Relaxed structures from a DFT study of the aqueous equilibrium [Ir(H2O)6]³⁺ + NO3⁻ ⇌ [Ir(NO3)(H2O)5]²⁺ + H2O; ligand, in any protonation state: nitrate

They can include metastable forms and fragments. Learned potentials proposed many of the starting structures.

A dissolved species (10 H, 1 Ir, 1 N and 8 O atoms, charge +2, singlet), relaxed in B3LYP-D4 in a continuum of water:
20
pbc="F F F"
Ir -0.047 -0.256 0.102
O 1.423 2.493 -0.407
N 2.26 1.587 -0.339
O 1.882 0.361 -0.084
O 3.458 1.76 -0.497
O -0.849 1.565 0.616
O 0.34 -0.579 2.099
O -0.349 0.077 -1.911
O 0.733 -2.126 -0.312
O -1.924 -1.104 0.284
H -1.117 -0.397 -2.281
H -0.32 -0.173 2.691
H 0.052 -2.78 -0.558
H -2.61 -0.666 -0.253
H -1.723 1.732 0.217
H -0.231 2.249 0.266
H -0.477 1.018 -2.133
H 1.381 -2.127 -1.042
H -2.259 -1.109 1.2
H 0.378 -1.524 2.342

A dissolved species (10 H, 1 Ir, 1 N and 8 O atoms, charge +2, singlet), relaxed in B3LYP-D4 in a continuum of water:
20
pbc="F F F"
Ir 0.101 -0.252 -0.126
O 0.768 0.203 1.74
N 0.36 1.256 2.407
O 0.842 1.414 3.516
O -0.467 2.013 1.894
O -0.085 -2.195 0.541
O -0.484 -0.897 -2.005
O -1.876 0.1 0.344
O 2.082 -0.642 -0.545
O 0.365 1.662 -0.844
H -2.461 0.185 -0.432
H -0.908 -2.625 0.243
H -1.083 -0.279 -2.466
H -0.034 1.806 -1.723
H 2.254 -1.575 -0.771
H -1.97 0.928 0.856
H -0.077 -2.274 1.514
H -0.034 2.325 -0.248
H 0.268 -1.042 -2.61
H 2.437 -0.113 -1.284

A dissolved species (10 H, 1 Ir, 1 N and 8 O atoms, charge +2, singlet), relaxed in B3LYP-D4 in a continuum of water:
20
pbc="F F F"
Ir -0.23 -0.038 0.014
O 0.681 -0.669 -1.693
N 1.964 -0.517 -1.916
O 2.668 0.019 -1.056
O 2.381 -0.928 -2.986
O -1.096 -1.909 0.057
O -1.272 0.57 1.696
O -1.733 0.619 -1.238
O 0.607 1.845 -0.079
O 1.262 -0.74 1.25
H -2.029 -1.901 0.342
H -0.637 -2.528 0.655
H -1.574 -0.169 2.258
H -2.069 1.093 1.488
H -1.744 1.589 -1.343
H -2.629 0.37 -0.94
H 0.492 2.358 0.743
H 1.569 1.808 -0.247
H 2.138 -0.54 0.86
H 1.251 -0.333 2.136

A dissolved species (10 H, 1 Ir, 1 N and 8 O atoms, charge +2, singlet), relaxed in B3LYP-D4 in a continuum of water:
20
pbc="F F F"
Ir 0.142 -0.224 0.072
O 1.156 1.537 0.1
N 0.741 2.65 -0.449
O 1.415 3.644 -0.229
O -0.275 2.654 -1.148
O -0.742 -2.089 0.222
O -0.907 0.121 -1.662
O 1.251 -0.661 1.763
O -1.344 0.617 1.224
O 1.673 -0.988 -1.078
H -2.14 0.854 0.714
H 2.18 -1.693 -0.634
H -1.821 -0.218 -1.632
H 1.367 0.099 2.364
H -0.608 -2.655 -0.562
H -1.65 0.044 1.952
H 1.369 -1.364 -1.926
H -0.959 1.1 -1.763
H -1.706 -2.055 0.369
H 0.859 -1.373 2.302

A dissolved species with 12 outer waters (34 H, 1 Ir, 1 N and 20 O atoms, charge +2, singlet), relaxed in B3LYP-D4 in a continuum of water:
56
pbc="F F F"
Ir 0.647 0.36 -0.898
O 2.062 0.363 -2.375
N 2.982 1.253 -2.582
O 3.03 2.28 -1.889
O 3.778 1.023 -3.484
O 0.405 -1.607 -1.476
O -0.826 0.171 0.536
O -0.736 1.006 -2.287
O 0.849 2.332 -0.348
O 2.086 -0.244 0.459
H -0.463 -1.741 -1.938
H 0.472 -2.283 -0.733
H -0.511 -0.45 1.265
H -1.695 -0.167 0.17
H -1.459 1.562 -1.855
H -1.208 0.235 -2.689
H 0.941 2.465 0.649
H 1.683 2.637 -0.765
H 2.729 0.496 0.706
H 1.661 -0.585 1.292
O -3.186 -0.341 -0.561
H -3.286 0.616 -0.786
H -3.948 -0.579 -0.011
O 0.43 -1.354 2.206
H 0.346 -1.464 3.186
H 0.49 -2.243 1.783
O -1.8 2.577 1.578
H -1.509 1.674 1.324
H -2.518 2.447 2.216
O -3.913 4.316 -2.492
H -4.804 4.091 -2.806
H -3.423 4.548 -3.297
O -2.706 2.292 -1.112
H -3.151 3.028 -1.599
H -2.469 2.63 -0.222
O 3.419 -2.69 -0.136
H 4.136 -2.823 0.502
H 3.108 -1.774 0.019
O 0.816 -3.361 0.443
H 1.794 -3.371 0.314
H 0.492 -4.286 0.32
O -0.092 -5.926 0.109
H -0.583 -6.052 -0.719
H -0.712 -6.201 0.803
O 0.888 2.771 2.229
H 1.122 1.982 2.743
H -0.093 2.821 2.269
O -1.942 -1.379 -2.724
H -2.392 -1.849 -3.441
H -2.609 -1.188 -2.024
O 3.818 1.651 0.955
H 3.43 2.333 1.527
H 3.868 2.068 0.076
O 0.202 -1.631 4.905
H 0.939 -1.232 5.393
H -0.591 -1.206 5.27

A dissolved species (12 H, 1 Ir and 6 O atoms, charge +3, singlet), relaxed in B3LYP-D4 in a continuum of water:
19
pbc="F F F"
Ir -0.008 0.068 0.029
O -0.067 2.01 0.714
O -2.067 0.05 0.071
O 0.046 -1.873 -0.659
O -0.101 0.806 -1.892
O 2.048 0.184 0.041
O 0.086 -0.668 1.95
H 0.674 2.24 1.306
H -0.883 2.225 1.204
H -2.478 0.061 -0.814
H -2.442 -0.721 0.536
H 0.905 -2.126 -1.046
H -0.627 -2.073 -1.337
H 0.285 1.698 -1.983
H 0.353 0.245 -2.55
H 2.46 0.061 -0.835
H 2.471 -0.465 0.634
H -0.416 -0.139 2.598
H -0.24 -1.583 2.032

A dissolved species (12 H, 1 Ir and 6 O atoms, charge +3, singlet), relaxed in B3LYP-D4 in a continuum of water:
19
pbc="F F F"
Ir -0.037 -0.003 0.105
O -1.849 0.371 1.008
O -0.723 -1.879 -0.394
O 0.628 -0.779 1.894
O 1.817 -0.396 -0.702
O 0.56 1.892 0.648
O -0.698 0.77 -1.685
H -2.574 -0.191 0.676
H -2.151 1.294 0.907
H -0.209 -2.603 0.011
H -0.729 -2.052 -1.354
H 1.59 -0.689 2.027
H 0.204 -0.375 2.674
H 2.184 0.346 -1.219
H 1.83 -1.171 -1.295
H 1.419 1.917 1.111
H 0.644 2.5 -0.111
H -0.251 0.391 -2.465
H -1.655 0.656 -1.836

A dissolved species (12 H, 1 Ir and 6 O atoms, charge +3, singlet), relaxed in B3LYP-D4 in a continuum of water:
19
pbc="F F F"
Ir 0.078 -0.094 0.067
O -1.584 -0.563 -1.054
O 1.793 0.289 1.142
O -0.551 -1.313 1.604
O 0.795 1.148 -1.41
O -0.903 1.473 0.975
O 1.024 -1.726 -0.759
H 1.655 0.312 2.108
H -0.751 -2.225 1.32
H 0.673 -1.981 -1.633
H -1.813 0.116 -1.717
H 0.256 1.952 -1.537
H -1.666 1.805 0.464
H -0.337 2.248 1.153
H -1.351 -0.985 2.056
H 2.223 1.133 0.907
H 0.866 0.726 -2.287
H 1.986 -1.606 -0.875
H -2.391 -0.709 -0.524

A dissolved species with 12 outer waters (36 H, 1 Ir and 18 O atoms, charge +3, singlet), relaxed in B3LYP-D4 in a continuum of water:
55
pbc="F F F"
Ir -0.747 -0.064 0.304
O -0.596 1.834 1.112
O -2.788 0.131 0.473
O -1.002 -1.98 -0.429
O -0.878 0.738 -1.593
O 1.316 -0.214 0.164
O -0.602 -0.908 2.192
H -0.165 2.469 0.48
H -0.088 1.819 1.967
H -3.269 -0.116 -0.38
H -3.128 -0.456 1.199
H -0.136 -2.458 -0.477
H -1.384 -2.009 -1.353
H -0.523 1.663 -1.592
H -0.305 0.213 -2.232
H 1.749 0.441 -0.479
H 1.587 -1.126 -0.113
H -0.208 -0.257 2.83
H -1.506 -1.157 2.532
O 0.617 1.177 3.396
H 0.553 1.574 4.277
H 1.576 1.032 3.205
O 3.016 0.549 2.271
H 3.482 -0.198 2.68
H 2.45 0.151 1.571
O -3.951 -0.426 -1.81
H -3.301 -0.977 -2.304
H -4.749 -0.973 -1.738
O 2.525 1.56 -1.304
H 2.75 1.322 -2.232
H 3.361 1.752 -0.807
O 2.727 0.831 -3.969
H 3.503 0.361 -4.315
H 2.57 1.555 -4.596
O 4.539 2.038 0.454
H 4.12 1.508 1.171
H 5.4 1.621 0.299
O 0.594 -0.745 -3.204
H 1.038 -1.381 -2.622
H 1.325 -0.2 -3.583
O 1.571 -2.822 -0.456
H 1.961 -3.158 -1.279
H 1.895 -3.409 0.246
O -3.176 -1.414 2.631
H -3.664 -1.022 3.403
H -3.481 -2.331 2.549
O 0.349 3.069 -1.031
H 1.259 2.705 -1.187
H 0.33 3.979 -1.361
O -1.93 -1.962 -2.927
H -2.112 -2.809 -3.364
H -1.15 -1.58 -3.378
O -4.51 -0.32 4.713
H -3.951 -0.179 5.494
H -4.864 0.559 4.504

A dissolved species (10 H, 1 Ir, 1 N and 8 O atoms, charge +2, singlet), relaxed in B3LYP-D4 in a continuum of water:
20
pbc="F F F"
Ir 0.22 -0.154 -0.185
O -1.951 1.293 1.597
N -0.837 1.431 2.114
O 0.225 0.945 1.524
O -0.65 2.008 3.173
O 2.073 -0.832 0.427
O -1.629 0.413 -0.884
O -0.637 -1.741 0.814
O 1.151 1.415 -1.14
O 0.408 -1.258 -1.925
H -1.577 1.059 -1.613
H 1.137 -1.906 -1.895
H 0.964 2.28 -0.73
H 2.069 -1.212 1.326
H -1.587 -1.619 0.995
H 0.902 1.5 -2.08
H -0.559 -2.587 0.334
H -2.081 0.862 -0.131
H 2.755 -0.134 0.434
H -0.394 -1.764 -2.155

A dissolved species (10 H, 1 Ir, 1 N and 8 O atoms, charge +2, singlet), relaxed in B3LYP-D4 in a continuum of water:
20
pbc="F F F"
Ir 0.127 -0.177 -0.106
O -2.016 1.392 1.635
N -0.928 1.382 2.22
O 0.116 0.826 1.663
O -0.751 1.876 3.323
O 1.894 -0.965 0.627
O -1.661 0.532 -0.834
O -0.924 -1.728 0.751
O 1.182 1.383 -0.933
O 0.297 -1.287 -1.844
H -1.548 1.215 -1.521
H -0.218 -0.932 -2.592
H 0.84 2.262 -0.686
H 2.655 -0.364 0.52
H -1.04 -2.491 0.153
H 1.208 1.363 -1.908
H -0.503 -2.08 1.558
H -2.098 0.971 -0.064
H 2.152 -1.803 0.201
H 1.214 -1.376 -2.164

A dissolved species (10 H, 1 Ir, 1 N and 8 O atoms, charge +2, singlet), relaxed in B3LYP-D4 in a continuum of water:
20
pbc="F F F"
Ir -0.154 -0.102 -0.215
O 0.116 1.913 -0.175
N 1.009 2.54 0.545
O 1.848 1.902 1.189
O 0.955 3.76 0.529
O 0.551 -0.076 -2.153
O -0.626 -2.109 -0.379
O 1.73 -0.626 0.415
O -0.868 -0.03 1.716
O -2.03 0.376 -0.943
H -0.205 -0.275 2.389
H -0.831 -2.529 0.477
H 1.73 -1.362 1.056
H 1.408 -0.53 -2.256
H -2.463 1.104 -0.457
H 0.083 -2.646 -0.781
H -0.055 -0.495 -2.792
H -1.639 -0.607 1.872
H 2.093 0.168 0.876
H -2.652 -0.375 -0.913

A dissolved species (10 H, 1 Ir, 1 N and 8 O atoms, charge +2, singlet), relaxed in B3LYP-D4 in a continuum of water:
20
pbc="F F F"
Ir 0.081 -0.214 -0.021
O -0.883 2.449 1.215
N -0.451 1.746 2.133
O 0.008 0.548 1.863
O -0.417 2.089 3.303
O 1.955 -0.889 0.519
O -1.814 0.428 -0.517
O -0.756 -1.909 0.802
O 0.957 1.476 -0.815
O 0.22 -1.102 -1.887
H -1.977 0.454 -1.478
H 1.125 -1.394 -2.106
H 0.481 2.287 -0.551
H 2.677 -0.339 0.161
H -1.702 -2.013 0.582
H 0.982 1.477 -1.79
H -0.322 -2.737 0.523
H -1.959 1.338 -0.184
H 2.143 -1.802 0.23
H -0.346 -1.891 -1.982

A dissolved species with 12 outer waters (34 H, 1 Ir, 1 N and 20 O atoms, charge +2, singlet), relaxed in B3LYP-D4 in a continuum of water:
56
pbc="F F F"
Ir 0.644 0.739 0.032
O 0.146 3.826 0.796
N 1.186 3.407 1.328
O 1.588 2.195 1.116
O 1.882 4.1 2.061
O 2.334 -0.363 0.485
O -1.112 1.754 -0.326
O -0.199 0.107 1.786
O 1.491 1.454 -1.72
O -0.093 -0.873 -1.02
H -1.454 1.692 -1.268
H 0.293 -1.721 -0.638
H 1.331 2.442 -1.843
H 3.079 -0.18 -0.163
H -1.035 -0.448 1.647
H 1.096 1.008 -2.521
H 0.404 -0.434 2.389
H -0.946 2.693 -0.103
H 2.112 -1.331 0.434
H -1.09 -0.958 -1.037
O 0.216 0.104 -3.627
H 0.577 -0.226 -4.464
H 0.139 -0.664 -3.028
O 1.123 -1.453 3.419
H 2.035 -1.637 3.144
H 0.604 -2.244 3.144
O -2.401 -1.26 1.526
H -2.994 -0.675 2.066
H -2.672 -1.145 0.59
O 2.174 -4.999 -1.044
H 1.838 -5.133 -1.944
H 3.14 -4.988 -1.143
O -2.085 1.299 -2.72
H -1.34 0.96 -3.268
H -2.539 1.975 -3.247
O 1.09 4.033 -1.999
H 0.564 4.284 -1.22
H 0.534 4.256 -2.763
O -0.594 -3.25 2.242
H -1.36 -2.667 2.03
H -0.963 -4.1 2.524
O 4.079 0.472 -1.3
H 4.378 -0.161 -1.972
H 3.329 0.952 -1.712
O -2.742 -0.939 -1.226
H -2.77 -0.147 -1.81
H -3.09 -1.674 -1.753
O -3.741 0.528 3.077
H -3.026 1.209 3.114
H -4.49 0.969 2.648
O 1.185 -2.781 0.197
H 0.603 -3.089 0.931
H 1.541 -3.582 -0.261
O -1.513 2.178 3.157
H -1.536 2.954 2.577
H -0.95 1.531 2.679
